Relaxed structures: amorphous SiO2/HfO2 with an oxide layer of 75% In and 25% Zr

Each slab has the added oxide between SiO2 below and HfO2 above. Learned potentials melted, quenched and relaxed it. DFT then relaxed only its middle, for up to 12 steps.

A slab (Hf24In6O109Si24Zr2), relaxed in r2SCAN:
165
Lattice="10.5 0 0 0 10.5 0 0 0 29" pbc="T T F"
O 8.34 2.939 5.122
O 9.342 5.638 5.361
O 2.795 9.296 5.552
O 4.373 0.968 5.71
O 0.444 3.66 5.72
O 0.24 7.899 5.685
Si 9.357 4.074 5.808
O 2.63 5.498 5.826
O 7.881 7.636 6.082
O 5.598 9.187 6.132
Si 9.432 7.019 6.229
O 2.979 3.093 6.327
O 5.832 3.13 6.25
Si 4.148 9.952 6.257
O 5.072 6.774 6.42
Si 1.552 8.604 6.425
Si 7.42 2.819 6.53
Si 1.805 4.212 6.452
Si 4.413 2.364 6.558
Si 6.339 7.835 6.696
Si 3.541 6.37 6.875
O 8.438 3.956 7.206
O 2.469 7.542 7.289
O 0.802 9.751 7.288
O 7.462 1.465 7.463
O 9.897 6.681 7.769
O 3.784 10.035 7.85
O 1.189 4.68 7.909
O 4.423 2.023 8.146
O 3.766 5.393 8.149
O 6.7 7.83 8.274
Si 0.62 0.262 8.528
O 9.77 1.144 8.514
O 1.883 1.278 8.528
Si 3.447 0.871 8.711
Si 0.252 5.694 8.77
Si 8.202 1.289 8.918
O 7.64 10.298 9.333
Si 7.036 8.811 9.552
Si 3.116 5.47 9.666
O 1.594 6.109 9.709
O 0.773 9.822 9.837
O 9.546 5.564 9.92
O 7.928 2.386 10.029
O 3.927 0.599 10.216
O 8.209 7.972 10.316
O 5.605 8.985 10.318
O 3.265 4.006 10.444
O 6.835 5.822 10.547
O 4.167 6.408 10.482
Si 8.364 6.386 10.733
Si 4.371 9.758 11.036
O 2.975 8.941 11.161
Si 1.416 9.404 11.263
Si 5.465 6.079 11.383
Si 8.078 2.233 11.652
O 9.352 1.254 11.891
O 0.54 8.241 11.908
Si 3.824 3.749 11.971
O 5.185 4.633 12.131
O 1.275 0.238 12.233
O 6.754 1.484 12.176
O 8.262 3.657 12.299
O 8.616 6.439 12.352
O 5.611 7.206 12.527
O 4.848 10.245 12.496
O 4.253 2.254 12.564
Si 10.384 0.67 12.988
Si 5.44 1.156 13.021
O 2.601 4.023 12.988
Hf 9.827 7.707 13.361
In 7.588 4.719 13.822
O 9.743 9.893 13.764
O 0.34 1.82 14.043
In 2.454 2.198 14.148
O 0.399 6.311 14.077
Si 5.323 7.1 14.156
O 4.086 6.142 14.405
O 5.696 1.111 14.602
In 2.225 5.479 14.599
O 6.689 6.353 14.708
O 5.184 8.547 14.839
O 3.068 0.562 15.07
O 9.188 4.598 15.121
O 9.217 7.935 15.328
O 1.674 3.624 15.462
O 6.533 3.714 15.515
O 8.608 1.528 15.704
Hf 10.241 2.995 15.766
Hf 4.599 10.142 15.824
In 9.305 9.958 15.919
O 1.61 6.734 16.2
Zr 10.039 6.235 16.301
Zr 6.885 2.058 16.645
In 6.546 5.424 16.684
O 0.662 9.653 16.87
O 5.951 0.381 17.091
O 10.319 4.418 17.281
O 8.261 6.332 17.382
O 5.101 6.545 17.419
O 0.085 1.943 17.461
O 3.546 9.422 17.482
Hf 1.904 8.12 17.568
O 8.808 10.262 17.981
O 5.186 3.073 18.177
O 7.971 3.143 18.201
O 0.1 7.04 18.277
Hf 0.354 0.263 18.604
O 2.194 1.317 18.848
O 2.9 6.825 18.815
Hf 10.026 3.31 18.93
O 1.523 3.98 19.334
Hf 5.025 6.698 19.308
Hf 8.441 6.765 19.347
O 6.827 8.094 19.289
O 1.601 9.305 19.335
Hf 3.304 3.038 19.375
Hf 3.401 10.189 19.45
O 6.819 5.372 19.519
Hf 7.698 9.926 19.587
Hf 6.515 3.221 19.659
O 6.936 1.265 19.787
In 1.298 6.026 19.762
O 9.884 1.477 19.961
O 4.34 4.761 20.038
O 9.677 5.097 20.001
O 4.335 1.452 20.099
O 4.418 8.552 20.066
O 9.286 8.552 20.054
O 2.989 3.188 21.648
O 8.241 3.188 21.638
O 2.991 6.687 21.649
O 8.242 6.688 21.638
O 2.989 10.19 21.649
O 8.24 10.189 21.639
O 0.268 3.185 21.838
O 5.515 3.184 21.843
O 0.269 6.685 21.837
O 5.516 6.683 21.842
O 0.267 10.184 21.84
O 5.515 10.184 21.843
Hf 4.402 1.434 22.135
Hf 9.655 1.434 22.123
Hf 4.402 4.933 22.135
Hf 9.654 4.934 22.123
Hf 4.404 8.434 22.134
Hf 9.655 8.434 22.123
Hf 1.737 3.183 23.231
Hf 6.991 3.183 23.225
Hf 1.737 6.683 23.23
Hf 6.991 6.683 23.224
Hf 1.738 10.183 23.231
Hf 6.991 10.183 23.225
O 3.032 1.437 23.608
O 8.284 1.436 23.595
O 3.032 4.934 23.607
O 8.284 4.936 23.593
O 3.032 8.436 23.605
O 8.284 8.435 23.593
O 0.591 1.434 23.651
O 5.845 1.433 23.656
O 0.59 4.935 23.652
O 5.844 4.934 23.656
O 0.59 8.433 23.653
O 5.844 8.433 23.656

A slab (Hf24In6O109Si24Zr2), relaxed in r2SCAN:
165
Lattice="10.5 0 0 0 10.5 0 0 0 29" pbc="T T F"
O 6.88 1.986 5.314
O 9.453 3.037 5.303
O 0.9 5.006 5.407
O 8.8 5.603 5.528
O 7.811 8.13 5.549
O 8.746 0.333 5.687
O 3.539 5.602 5.705
O 6.226 5.941 5.807
Si 8.409 1.913 5.89
Si 9.922 4.499 5.923
O 1.839 7.519 5.918
O 4.389 0.881 5.966
O 4.967 3.49 6.013
Si 5.539 1.998 6.237
Si 2.026 5.938 6.171
Si 7.684 6.596 6.15
O 10.185 8.838 6.236
O 2.057 10.131 6.218
Si 4.941 5.082 6.323
Si 8.664 9.329 6.297
Si 1.22 8.806 6.66
Si 3.386 0.126 7.008
O 8.416 2.32 7.461
O 10.035 4.465 7.552
O 3.985 9.291 7.693
O 5.978 1.661 7.782
O 1.813 5.718 7.772
O 7.998 6.759 7.765
O 8.048 9.364 7.817
O 4.933 5.23 7.927
O 3.024 1.074 8.251
O 1.68 3.224 8.35
O 1.264 8.725 8.282
Si 0.859 4.606 8.466
O 5.887 7.891 8.476
Si 7.259 2.281 8.576
Si 7.469 8.053 8.617
Si 4.512 8.521 8.995
O 6.744 3.724 9.139
Si 2.754 2.365 9.182
Si 5.228 4.281 9.183
O 4.176 3.082 9.29
O 3.545 7.312 9.519
O 7.863 1.452 9.821
Si 1.189 9.388 9.804
O 0.255 5.103 9.855
O 10.437 10.403 9.867
O 7.889 8.073 10.155
O 4.927 9.375 10.31
O 4.953 5.197 10.467
O 2.528 10.098 10.471
O 2.092 2.3 10.656
Si 3.77 6.255 10.733
O 1.068 8.212 10.945
Zr 9.125 0.704 11.183
O 2.391 5.546 11.213
Si 0.795 5.295 11.342
Si 3.909 10.119 11.344
O 4.482 1.077 11.644
Si 7.836 8.575 11.678
O 7.289 10.087 11.874
O 4.398 7.007 11.985
O 9.397 8.991 11.998
Si 1.337 2.49 12.075
O 0.458 3.916 12.127
O 0.198 1.366 12.214
O 10.431 6.388 12.159
Si 0.188 8.004 12.287
O 8.075 2.263 12.482
In 6.245 1.308 12.589
O 7.388 7.39 12.634
O 3.873 9.317 12.839
O 2.368 2.705 13.285
Si 4.012 7.757 13.321
O 0.535 8.306 13.808
In 8.816 3.672 13.91
O 2.831 7.036 14.154
O 6.912 4.702 14.43
O 5.211 7.344 14.416
Zr 7.387 6.713 14.473
O 5.611 1.097 14.567
O 9.237 5.818 14.697
O 0.045 2.879 14.902
Hf 2.083 3.321 15.13
O 4.231 4.304 15.221
In 0.575 6.745 15.151
O 7.949 2.317 15.401
O 7.354 8.548 15.385
In 5.935 3.051 15.456
In 5.525 9.716 15.492
O 1.96 5.295 15.706
Hf 3.934 6.174 15.698
O 3.109 1.86 15.948
O 3.802 8.765 16.187
Hf 9.517 2.063 16.517
O 9.624 0.086 17.015
O 5.976 6.477 17.209
O 0.868 7.537 17.168
O 0.96 2.952 17.281
In 8.186 9.062 17.262
O 6.443 10.297 17.306
O 6.291 3.711 17.441
O 9.061 3.817 17.425
O 8.726 7.029 17.513
O 3.331 6.503 17.746
Hf 2.541 8.644 17.713
O 1.709 10.467 17.709
Hf 2.581 1.794 17.823
Hf 7.785 5.282 17.878
O 3.427 3.753 18.069
Si 3.009 5.182 18.691
O 4.311 1.47 18.769
O 9.491 1.792 18.896
O 4.194 8.838 18.929
Hf 0.068 0.087 19.012
Hf 10.444 3.549 19.043
Hf 10.328 7.186 18.974
Hf 5.337 3.323 19.11
Hf 5.317 7.077 19.056
O 9.363 8.958 19.13
Hf 5.635 10.451 19.108
O 9.438 5.351 19.303
O 1.533 5.206 19.354
O 6.718 5.268 19.548
O 1.409 8.592 19.522
O 6.653 8.62 19.517
O 6.616 1.75 19.598
O 1.438 1.818 19.59
O 4.239 5.331 19.714
O 0.271 3.487 21.189
O 5.522 3.492 21.197
O 0.27 6.99 21.189
O 5.522 6.992 21.196
O 0.272 10.492 21.193
O 5.523 10.494 21.197
O 2.802 3.493 21.384
O 8.051 3.494 21.39
O 2.801 6.991 21.389
O 8.051 6.995 21.396
O 2.803 10.491 21.388
O 8.052 10.496 21.391
Hf 1.687 1.741 21.67
Hf 6.936 1.745 21.68
Hf 1.689 5.24 21.671
Hf 6.939 5.244 21.681
Hf 1.689 8.742 21.672
Hf 6.94 8.746 21.679
Hf 4.273 3.491 22.78
Hf 9.527 3.492 22.778
Hf 4.275 6.991 22.781
Hf 9.529 6.992 22.78
Hf 4.275 10.491 22.78
Hf 9.526 10.494 22.779
O 0.324 1.742 23.149
O 0.325 5.24 23.146
O 0.325 8.737 23.148
O 3.13 1.744 23.196
O 5.572 1.742 23.157
O 8.381 1.745 23.204
O 3.13 5.241 23.201
O 5.573 5.243 23.155
O 8.383 5.243 23.207
O 3.13 8.742 23.202
O 5.573 8.741 23.152
O 8.383 8.748 23.206

A slab (Hf24In6O109Si24Zr2), relaxed in r2SCAN:
165
Lattice="10.5 0 0 0 10.5 0 0 0 30" pbc="T T F"
O 8.882 0.385 5.434
O 0.942 1.291 5.528
O 6.196 0.616 5.747
O 3.593 0.827 5.662
O 0.524 9.231 5.657
O 0.556 6.672 5.889
Si 10.387 0.167 6.014
O 7.774 2.646 6.227
O 2.601 3.229 6.17
Si 7.65 1.052 6.28
Si 2.325 1.642 6.271
O 9.667 4.363 6.386
O 2.803 8.039 6.393
Si 1.197 8.036 6.51
Si 4.857 0.524 6.645
O 5.389 7.23 6.577
O 7.023 5.058 6.65
Si 8.195 3.984 7.006
O 4.294 5.002 6.981
Si 0.125 5.529 6.955
Si 5.708 5.776 7.238
Si 4.173 8.086 7.254
O 4.696 9.592 7.346
Si 2.924 4.26 7.385
O 10.269 0.291 7.625
O 1.544 5.079 7.615
O 7.701 0.554 7.832
O 2.305 1.253 7.874
O 4.858 1.587 7.903
O 9.619 6.216 8.049
O 0.794 8.129 8.107
O 8.791 8.791 8.529
Si 8.999 10.402 8.535
O 8.339 3.732 8.603
O 3.883 7.493 8.748
Si 3.509 1.893 8.78
O 3.242 3.494 8.79
O 5.988 5.991 8.826
Si 9.894 7.629 8.785
Si 4.883 6.747 9.801
O 9.055 0.339 10.073
O 3.899 1.424 10.235
Si 8.787 3.66 10.166
O 9.981 7.427 10.379
O 5.561 8.066 10.515
O 10.334 3.122 10.594
O 8.656 5.165 10.744
O 7.781 2.668 10.912
O 4.192 5.896 10.973
O 1.65 1.181 11.363
Si 9.465 6.353 11.457
Si 3.245 0.954 11.609
Zr 8.207 0.968 11.793
Si 0.572 2.328 11.817
Si 5.155 8.908 11.797
O 3.987 10.015 11.79
O 6.664 9.519 12.214
O 0.143 5.882 12.38
O 8.255 7.086 12.422
O 9.948 1.581 12.725
O 3.691 1.917 12.837
O 1.434 3.298 12.866
O 9.079 9.605 12.869
In 3.979 5.999 13.017
Si 7.862 8.604 12.97
O 4.742 7.996 13.084
O 7.141 1.628 13.347
Si 2.783 2.901 13.737
O 1.558 9.781 13.663
O 5.773 5.382 14.02
O 2.068 6.97 14.073
O 3.462 4.293 14.21
O 8.892 4.436 14.251
In 0.451 5.501 14.325
Hf 7.667 5.989 14.448
O 7.18 8.124 14.37
In 10.236 0.036 14.463
Si 1.923 8.537 14.627
Si 7.071 1.182 14.874
Zr 5.266 9.042 14.921
O 5.62 0.436 15.061
O 2.393 2.111 15.099
O 8.252 0.146 15.262
O 9.524 6.6 15.512
O 3.333 8.741 15.462
O 0.667 8.728 15.698
O 10.46 1.71 15.867
O 7.132 2.523 15.865
O 0.755 4.127 15.946
In 9.092 3.367 16.017
Hf 5.024 4.615 15.971
Si 1.297 2.596 16.198
O 6.841 5.745 16.193
O 4.068 6.155 16.536
O 4.685 2.735 16.764
O 5.553 8.743 16.793
Hf 10.347 7.548 17.107
O 1.904 2.354 17.683
Hf 3.705 7.819 17.701
In 3.705 1.113 17.752
O 8.316 4.096 17.787
O 1.715 6.951 17.772
O 8.216 7.819 17.828
O 8.169 1.004 17.901
In 7.02 9.712 17.929
Hf 6.588 2.574 17.953
O 2.81 9.699 17.971
O 5.772 4.468 18.105
Hf 6.722 6.225 18.173
O 5.656 0.8 18.351
O 10.34 9.12 18.509
O 10.038 6.195 18.827
O 5.359 7.401 18.791
O 10.111 2.686 19.11
Hf 9.139 4.391 19.65
Hf 9.06 1.035 19.666
Hf 1.641 9.569 19.697
O 3.019 1.073 19.8
Hf 1.574 2.711 19.819
O 2.895 4.396 19.76
Hf 1.567 6.154 19.785
O 3.041 7.791 19.759
Hf 9.146 7.9 19.797
O 7.547 2.657 19.913
O 7.836 9.614 19.946
O 7.705 6.126 19.964
O 0.503 0.669 20.177
O 0.508 4.496 20.437
O 0.554 7.871 20.531
O 4.976 2.647 21.13
O 5.01 9.641 21.113
O 4.992 6.119 21.175
O 8.405 0.928 21.624
Hf 3.967 4.394 21.634
O 8.424 4.356 21.604
Hf 4.01 0.891 21.665
O 2.469 2.641 21.715
O 2.514 6.16 21.709
Hf 4.024 7.877 21.678
O 8.366 7.875 21.669
O 2.52 9.635 21.662
Hf 6.913 2.639 21.985
Hf 6.912 6.143 21.985
Hf 6.913 9.64 21.988
O 6.023 0.89 22.61
O 10.498 2.63 22.642
O 6.024 4.39 22.603
O 10.497 6.136 22.644
O 6.022 7.89 22.612
O 10.497 9.634 22.653
Hf 9.437 4.388 23.345
Hf 9.435 0.888 23.358
Hf 9.435 7.888 23.354
O 3.075 0.886 23.531
O 3.077 4.39 23.53
O 3.079 7.888 23.541
Hf 1.749 2.635 23.578
Hf 1.75 6.137 23.58
Hf 1.75 9.634 23.584
O 8.221 2.638 23.704
O 8.219 6.132 23.7
O 8.218 9.634 23.711
O 0.709 0.888 24.427
O 0.71 4.383 24.418
O 0.708 7.882 24.425

A slab (Hf24In6O109Si24Zr2), relaxed in r2SCAN:
165
Lattice="10.5 0 0 0 10.5 0 0 0 29" pbc="T T F"
O 8.595 2.858 5.281
O 10.207 0.818 5.545
O 0.786 3.398 5.457
O 5.875 2.416 5.602
O 2.65 5.409 5.62
O 3.262 2.797 5.756
O 3.583 8.041 5.829
O 1.741 9.798 5.821
Si 10.053 2.413 5.883
O 4.184 0.282 6.041
Si 7.246 3.088 6.182
Si 2.167 3.931 6.161
O 9.866 8.601 6.239
Si 4.482 1.883 6.287
O 5.073 6.066 6.393
Si 3.532 6.531 6.433
O 7.477 7.368 6.431
Si 3.209 9.513 6.417
Si 0.245 10.005 6.355
O 7.181 4.684 6.465
Si 6.567 6.095 6.968
Si 8.673 8.107 7.263
O 10.048 2.59 7.493
O 7.49 2.323 7.591
O 2.063 4.099 7.795
O 4.572 2.184 7.876
O 0.291 10.341 7.946
O 2.935 6.519 7.954
O 3.147 9.309 8.019
O 8.343 9.506 8.058
Si 8.811 2.454 8.513
O 8.938 7.068 8.533
O 6.499 6.269 8.589
Si 2.335 5.307 8.866
Si 9.527 10.202 8.955
O 8.973 1.127 9.414
Si 4.506 1.673 9.379
O 4.799 0.079 9.589
O 8.824 3.595 9.638
Si 7.648 6.858 9.577
Si 3.537 9.519 9.572
O 2.962 1.844 9.806
O 3.551 4.8 9.814
O 1.096 5.763 9.804
O 5.366 2.784 10.198
O 9.847 9.332 10.262
O 2.269 10.042 10.478
O 8.117 5.76 10.601
O 3.682 8.226 10.636
O 1.189 3.364 10.708
O 7.078 7.932 10.703
Si 4.468 3.994 10.87
Si 8.626 4.335 11.037
Si 2.335 2.343 11.2
Si 0.977 4.891 11.177
O 5.413 5.045 11.594
Si 2.528 8.914 11.655
O 9.988 4.703 11.85
Si 10.079 9.024 11.832
O 3.51 3.214 11.93
O 1.05 8.355 12.007
O 1.758 1.28 12.209
O 7.632 3.767 12.162
Si 7.453 7.695 12.315
O 9.082 7.844 12.347
O 1.83 5.437 12.408
O 9.739 10.332 12.746
Si 6.495 4.791 12.775
O 7.064 6.293 13.023
O 3.171 9.222 13.109
O 6.886 8.782 13.409
In 0.572 1.413 13.754
O 6.795 1.202 13.967
In 0.675 5.011 14.005
O 5.887 4.102 14.059
Zr 8.135 10.327 14.247
Si 3.052 9.704 14.666
O 1.812 0.241 14.914
O 9.254 5.128 14.889
O 9.454 1.287 15.019
O 0.938 3.188 14.995
O 4.547 10.211 15.061
O 9.518 8.896 15.242
O 0.966 6.516 15.34
In 5.75 8.291 15.462
Hf 5.624 1.465 15.552
O 4.339 6.74 15.558
In 9.114 3.222 15.718
In 4.893 4.714 15.677
O 3.974 2.666 15.797
O 2.703 8.645 15.821
Hf 9.474 6.994 15.863
O 7.003 10.134 16.041
O 7.37 7.008 16.11
O 7.046 2.878 16.224
In 0.49 10.024 16.464
Zr 2.427 6.864 16.704
Hf 2.062 3.105 16.944
O 3.249 4.906 17.003
O 0.725 8.148 17.433
O 0.966 1.414 17.461
O 0.864 4.59 17.515
O 5.783 4.878 17.632
O 5.644 1.228 17.672
O 5.692 8.4 17.669
O 9.207 3.062 17.788
O 9.243 6.505 17.762
O 9.286 10.137 17.796
Hf 7.137 6.594 18.132
Hf 7.203 10.087 18.109
Hf 7.133 3.087 18.241
O 3.242 2.955 18.702
O 3.272 6.822 18.676
O 3.327 10.098 18.881
O 7.902 1.33 19.017
Hf 9.987 1.333 19.037
O 7.928 4.84 18.99
Hf 10.02 4.798 19.019
Hf 4.275 4.893 19.002
O 7.944 8.318 18.963
Hf 9.999 8.321 19.106
Hf 4.32 1.273 19.218
Hf 4.385 8.456 19.222
O 0.355 3.058 19.739
O 5.614 3.135 19.664
O 5.646 6.54 19.652
O 0.351 6.564 19.727
O 0.367 10.071 19.728
O 5.776 10.089 19.709
O 4.457 1.327 21.326
O 9.708 1.333 21.32
O 4.454 4.831 21.323
O 9.702 4.832 21.321
O 4.456 8.331 21.326
O 9.705 8.324 21.323
O 1.733 1.326 21.522
O 6.985 1.327 21.512
O 1.731 4.827 21.526
O 6.981 4.827 21.514
O 1.733 8.321 21.524
O 6.983 8.328 21.514
Hf 0.619 3.076 21.807
Hf 5.867 3.076 21.804
Hf 0.617 6.574 21.813
Hf 5.867 6.577 21.803
Hf 0.62 10.074 21.807
Hf 5.867 10.078 21.808
Hf 3.204 1.324 22.911
Hf 8.454 1.327 22.903
Hf 3.205 4.825 22.912
Hf 8.451 4.826 22.905
Hf 3.204 8.323 22.913
Hf 8.452 8.326 22.905
O 2.056 3.075 23.338
O 4.497 3.076 23.277
O 7.304 3.077 23.331
O 9.745 3.079 23.276
O 2.058 6.574 23.344
O 4.5 6.577 23.28
O 7.305 6.577 23.329
O 9.746 6.576 23.285
O 2.056 10.073 23.336
O 4.498 10.079 23.283
O 7.306 10.077 23.331
O 9.746 10.08 23.274

A slab (Hf24In6O109Si24Zr2), relaxed in r2SCAN:
165
Lattice="10.5 0 0 0 10.5 0 0 0 29" pbc="T T F"
O 2.804 2.815 5.394
O 8.186 3.61 5.375
O 5.684 2.677 5.541
O 4.209 0.537 5.604
O 9.304 6.249 5.631
O 0.268 4.088 5.715
O 7.726 0.898 5.759
O 0.856 7.983 5.816
Si 4.201 2.12 5.966
Si 7.235 2.443 6.049
Si 9.264 4.665 6.048
O 6.186 9.282 6.037
O 3.549 8.567 6.124
O 8.827 8.846 6.058
Si 1.425 3.113 6.285
Si 9.853 7.605 6.367
Si 4.667 9.713 6.425
Si 7.643 9.903 6.45
O 0.707 1.694 6.679
Si 2.077 8.446 6.8
O 1.689 9.894 7.404
O 4.124 2.274 7.572
O 8.797 4.752 7.603
O 7.365 2.613 7.672
O 1.978 3.761 7.67
Si 0.971 0.713 7.962
O 2.145 7.383 8.033
O 10.065 7.369 7.994
O 4.688 10.034 8.014
O 7.71 10.076 8.061
Si 2.926 2.761 8.539
Si 7.881 3.848 8.589
O 10.11 0.345 8.725
O 1.993 1.491 8.969
Si 0.854 7.152 8.997
O 6.712 4.861 9.058
Si 8.704 10.289 9.3
Si 4.667 10.037 9.657
O 8.667 3.235 9.842
O 3.622 3.401 9.847
O 1 5.854 9.979
O 0.723 8.42 9.994
O 8.561 8.832 10.02
O 6.195 9.8 10.085
O 6.534 7.147 10.316
O 4.067 0.836 10.361
O 8.313 0.826 10.497
Si 6.51 5.562 10.51
O 3.967 8.789 10.495
O 6.263 2.613 10.735
Si 7.086 8.616 10.668
Si 7.857 2.328 10.938
Si 4.823 3.393 10.969
O 5.139 4.98 11.122
O 7.689 5.029 11.483
Si 0.978 5.717 11.605
Si 0.616 8.656 11.576
O 1.948 9.519 11.944
Si 3.48 8.85 12.046
In 2.929 1.179 12.06
O 10.214 4.812 12.086
O 9.917 9.539 12.11
O 0.975 1.924 12.163
O 0.828 7.197 12.275
O 7.087 8.827 12.268
O 8.464 2.42 12.424
O 4.232 2.828 12.369
O 2.154 5.032 12.483
Si 8.753 5.29 12.654
O 3.47 7.393 12.652
O 8.815 6.901 12.808
Zr 9.873 0.834 12.906
O 3.948 9.996 13.153
Si 7.536 7.726 13.352
O 6.347 6.621 13.459
In 1.243 3.446 13.607
O 8.525 4.626 14.064
Hf 2.677 6.477 14.219
O 2.768 1.818 14.302
O 0.62 0.212 14.449
O 8.461 0.819 14.351
O 4.28 5.127 14.385
In 4.416 2.97 14.55
Si 5.442 6.259 14.721
O 7.825 8.431 14.734
O 10.316 2.712 14.92
Zr 8.155 2.914 15.016
In 2.69 10.032 14.968
O 1.404 5.031 15.099
O 4.497 7.55 15.117
O 1.764 8.023 15.122
O 6.234 3.202 15.3
Hf 7.65 10.093 15.75
O 5.977 0.526 15.765
O 6.241 5.828 16.017
Hf 0.104 1.034 16.259
O 8.565 1.489 16.706
Hf 0.252 4.476 16.705
In 0.416 8.184 16.738
O 8.797 3.898 16.809
O 1.611 10.226 16.798
O 9.501 9.726 16.888
O 3.969 2.853 17.038
O 9.944 6.363 17.08
O 4.13 9.915 17.134
O 0.973 2.601 17.215
O 3.887 6.189 17.188
In 5.169 7.979 17.246
O 7.047 8.86 17.429
Hf 5.339 1.267 17.52
Hf 5.362 4.705 17.523
O 6.416 3.09 18.091
O 1.565 4.751 18.289
O 1.647 8.026 18.414
Hf 8.291 2.611 18.534
O 6.561 6.003 18.472
O 6.921 0.759 18.649
Hf 8.484 6.198 18.625
Hf 2.556 2.74 18.658
Hf 8.334 9.822 18.746
Hf 2.72 9.883 18.651
Hf 2.751 6.339 18.778
O 1.688 1.014 19.062
O 4.138 1.099 19.141
O 9.433 0.998 19.17
O 9.263 4.433 19.184
O 4.065 4.525 19.18
O 4.121 8.034 19.166
O 9.21 8.004 19.191
O 2.947 2.754 20.814
O 8.198 2.762 20.817
O 2.952 6.26 20.813
O 8.2 6.258 20.819
O 2.95 9.765 20.818
O 8.201 9.759 20.818
O 0.225 2.76 21.014
O 5.476 2.757 21.011
O 0.228 6.258 21.008
O 5.478 6.26 21.015
O 0.228 9.759 21.016
O 5.48 9.759 21.009
Hf 4.361 1.008 21.302
Hf 9.613 1.008 21.302
Hf 4.365 4.508 21.297
Hf 9.612 4.509 21.302
Hf 4.366 8.01 21.299
Hf 9.614 8.008 21.302
Hf 1.699 2.757 22.401
Hf 6.947 2.758 22.402
Hf 1.7 6.257 22.397
Hf 6.95 6.258 22.405
Hf 1.7 9.758 22.403
Hf 6.949 9.758 22.401
O 0.551 1.009 22.829
O 2.992 1.01 22.777
O 5.8 1.008 22.828
O 8.241 1.011 22.773
O 0.553 4.511 22.827
O 2.994 4.508 22.767
O 5.802 4.508 22.826
O 8.243 4.51 22.777
O 0.553 8.006 22.828
O 2.994 8.01 22.769
O 5.803 8.012 22.83
O 8.244 8.008 22.775

A slab (Hf24In6O109Si24Zr2), relaxed in r2SCAN:
165
Lattice="10.5 0 0 0 10.5 0 0 0 29" pbc="T T F"
O 7.322 1.73 5.251
O 6.641 9.567 5.331
O 9.236 10.458 5.36
O 7.495 7.1 5.517
O 0.609 8.67 5.476
O 7.77 4.581 5.569
O 1.306 0.767 5.72
Si 7.697 0.242 5.803
O 10.034 6.24 5.782
O 4.83 7.526 5.919
O 2.22 6.694 5.976
Si 0.179 10.134 6.014
Si 6.352 8.117 6.063
O 3.028 2.708 6.19
Si 7.357 3.101 6.157
Si 8.454 5.959 6.159
O 4.219 4.967 6.279
Si 0.727 7.261 6.277
Si 3.73 6.478 6.543
O 5.844 3.1 6.775
Si 1.938 1.7 6.892
Si 4.263 3.494 6.946
O 8.655 2.882 7.086
O 7.672 0.173 7.437
O 6.643 8.289 7.646
O 0.143 10.117 7.644
O 0.671 2.4 7.692
O 8.443 6.073 7.792
O 0.541 7.594 7.877
O 2.887 0.908 7.978
O 3.634 6.554 8.141
Si 9.725 2.888 8.274
Si 7.491 9.409 8.446
O 3.903 3.24 8.538
Si 0.024 8.908 8.725
O 10.012 4.357 8.908
O 8.914 8.841 8.99
Si 3.456 1.822 9.231
Si 9.091 5.645 9.241
O 9.135 1.871 9.372
O 4.184 8.811 9.412
Si 3.984 7.188 9.596
O 6.656 9.811 9.788
O 4.645 0.934 9.851
O 0.965 9.184 10.002
O 7.761 5.282 10.108
O 5.434 6.603 10.053
O 10.034 6.587 10.15
Si 5.072 9.914 10.186
O 2.432 2.185 10.45
O 2.866 6.862 10.702
Si 9.201 1.621 10.943
Si 6.737 6.228 10.924
O 9.517 10.483 11.125
Si 0.465 9.753 11.442
O 0.014 2.373 11.538
In 1.036 6.726 11.491
O 7.492 7.536 11.468
O 7.853 1.898 11.72
Si 1.569 1.935 11.8
O 4.88 9.663 11.767
O 1.514 0.3 12.048
O 6.225 5.348 12.204
O 0.051 8.458 12.318
In 8.27 9.043 12.411
O 2.035 2.712 13.123
O 3.781 5.438 13.231
O 5.225 7.552 13.323
Si 5.095 9.173 13.282
Si 5.307 5.946 13.362
O 1.298 6.102 13.575
In 7.923 1.71 13.719
O 6.596 9.699 13.713
O 9.042 10.413 13.702
O 8.2 3.63 14.341
O 4.056 9.81 14.322
Si 2.72 5.839 14.367
O 6.137 1.634 14.82
O 5.853 5.456 14.828
Zr 1.488 2.876 15.049
O 8.68 6.302 15.021
O 0.127 1.501 15.084
O 0.842 8.85 15.271
Si 8.858 4.671 15.39
In 0.259 6.825 15.416
O 2.913 7.044 15.417
O 2.766 4.606 15.474
O 10.484 4.554 15.508
Hf 9.927 10.237 15.488
In 6.246 3.47 15.718
Hf 6.494 10.249 15.818
In 2.944 9.068 15.864
O 2.844 1.878 15.988
O 5.684 8.413 16.046
O 8.291 8.807 16.049
O 8.201 0.885 16.25
Hf 6.844 6.849 16.176
O 7.764 4.612 16.625
O 5.276 0.324 17.375
Hf 3.585 4.962 17.407
O 5.316 6.056 17.381
O 5.034 3.252 17.453
O 10.425 7.147 17.467
O 2.586 10.139 17.579
O 10.229 10.189 17.644
O 10.131 2.803 17.708
Hf 3.471 1.512 17.842
Hf 8.97 8.467 18.024
Hf 8.894 1.341 18.142
O 7.474 7.178 18.087
O 2.485 3.452 18.168
O 2.432 6.234 18.167
O 7.742 9.946 18.649
O 7.243 1.873 19.058
Hf 0.796 3.094 19.261
Hf 5.956 6.516 19.298
Zr 0.946 6.803 19.293
Hf 1.146 10.089 19.284
Hf 5.938 10.343 19.284
O 2.079 1.355 19.364
Hf 6.03 3.398 19.356
O 7.164 4.94 19.535
O 4.734 1.503 19.72
O 0.074 4.944 19.746
O 4.571 4.967 19.687
O 2.057 8.445 19.677
O 5.232 8.49 19.665
O 10.06 1.354 19.828
O 9.974 8.451 19.769
O 0.718 3.205 21.434
O 5.967 3.21 21.427
O 0.72 6.711 21.433
O 5.968 6.707 21.425
O 0.72 10.207 21.437
O 5.969 10.207 21.427
O 3.438 3.208 21.619
O 8.692 3.209 21.627
O 3.442 6.709 21.627
O 8.691 6.711 21.622
O 3.441 10.211 21.62
O 8.694 10.208 21.627
Hf 4.557 1.46 21.906
Hf 9.809 1.459 21.919
Hf 4.555 4.958 21.909
Hf 9.805 4.961 21.912
Hf 4.558 8.46 21.907
Hf 9.81 8.458 21.918
Hf 1.971 3.207 23.017
Hf 7.218 3.208 23.013
Hf 1.971 6.708 23.017
Hf 7.218 6.708 23.012
Hf 1.976 10.208 23.018
Hf 7.221 10.207 23.013
O 0.677 1.459 23.395
O 3.121 1.458 23.436
O 5.925 1.461 23.38
O 8.366 1.458 23.44
O 0.674 4.962 23.385
O 3.116 4.954 23.437
O 5.921 4.959 23.384
O 8.364 4.961 23.436
O 0.679 8.457 23.392
O 3.122 8.461 23.436
O 5.926 8.459 23.381
O 8.367 8.456 23.44
